Relaxed crystal structures

Rb2Te (Pnma), relaxed in r2SCAN+rVV10:
{"group": "Pnma", "cell": {"a": 8.862, "b": 5.539, "c": 10.989}, "sites": [["Rb", "4c", 0.0313, 0.25, 0.1794], ["Rb", "4c", 0.1536, 0.25, 0.5713], ["Te", "4c", 0.2466, 0.25, 0.8848]]}

PtTe (R-3m), relaxed in r2SCAN+rVV10:
{"group": "R-3m", "cell": {"a": 3.973, "c": 20.878}, "sites": [["Pt", "6c", 0, 0, 0.373], ["Te", "6c", 0, 0, 0.2354]]}

Rb2HgTe2 (Ibam), relaxed in r2SCAN+rVV10:
{"group": "Ibam", "cell": {"a": 8.545, "b": 14.641, "c": 7.123}, "sites": [["Hg", "4c", 0, 0, 0], ["Te", "8j", 0.2288, 0.1197, 0], ["Rb", "8j", 0.1574, 0.3643, 0]]}
